Relaxed structures: P63/mmc Os(0001) on P42/mnm MoO2(100)

2 cells of Os(0001) on 1 of MoO2(100), with [11-20] along [001]; the film is strained by +3.9% and −0.8% in the plane and −0.5% along its normal. The learned potential PET-MAD placed the film on the substrate, for up to three pairs of terminations. DFT then relaxed up to 6 Å on each side of the interface, with the rest of the substrate held and the rest of the film rigid, and the same atoms of each slab alone.

The interface (5 Mo, 10 O and 12 Os atoms), relaxed in r2SCAN+rVV10:
27
Lattice="2.7057 0 0 0 4.912 0 0 0 38.4" pbc="T T F"
O 1.347 0.172 7.121
Mo 2.702 0.019 8.461
O 1.351 3.776 9.333
O 0.001 1.397 9.705
Mo 1.352 2.443 10.877
O 2.705 3.531 11.881
O 1.353 1.068 12.202
Mo 0 0 13.294
O 1.345 3.776 14.26
O 2.69 1.357 14.69
Mo 1.338 2.49 15.751
O 2.683 3.648 16.538
O 1.309 1.156 17.257
Mo 2.664 0.198 18.407
O 1.304 3.662 18.689
Os 2.592 1.312 20.672
Os 1.259 3.661 20.695
Os 2.594 4.599 22.745
Os 1.236 2.122 22.802
Os 2.586 1.288 24.896
Os 1.236 3.767 24.881
Os 1.234 2.123 27.06
Os 2.587 4.579 27.06
Os 2.586 1.298 29.226
Os 1.233 3.754 29.226
Os 1.234 2.148 31.295
Os 2.587 4.604 31.295

The slab of P42/mnm MoO2(100) alone (5 Mo and 10 O atoms), relaxed in r2SCAN+rVV10:
15
Lattice="2.7057 0 0 0 4.912 0 0 0 25.6" pbc="T T F"
O 1.347 0.172 6.636
Mo 2.702 0.019 7.976
O 1.351 3.776 8.848
O 0.001 1.397 9.22
Mo 1.352 2.443 10.392
O 2.705 3.531 11.396
O 1.353 1.068 11.717
Mo 0 0 12.809
O 1.353 3.808 13.872
O 0 1.344 14.242
Mo 1.353 2.476 15.226
O 0 3.584 16.371
O 1.353 1.252 16.875
Mo 0 0.003 17.619
O 1.353 4.586 18.951

The strained slab of P63/mmc Os(0001) alone (12 Os atoms), relaxed in r2SCAN+rVV10:
12
Lattice="2.7057 0 0 0 4.912 0 0 0 24" pbc="T T F"
Os 2.29 1.196 6.723
Os 0.938 3.652 6.723
Os 0.938 2.047 8.764
Os 2.29 4.503 8.764
Os 2.29 1.208 10.905
Os 0.938 3.664 10.905
Os 0.938 2.03 13.07
Os 2.29 4.486 13.07
Os 2.289 1.204 15.236
Os 0.937 3.66 15.236
Os 0.938 2.054 17.304
Os 2.29 4.51 17.304
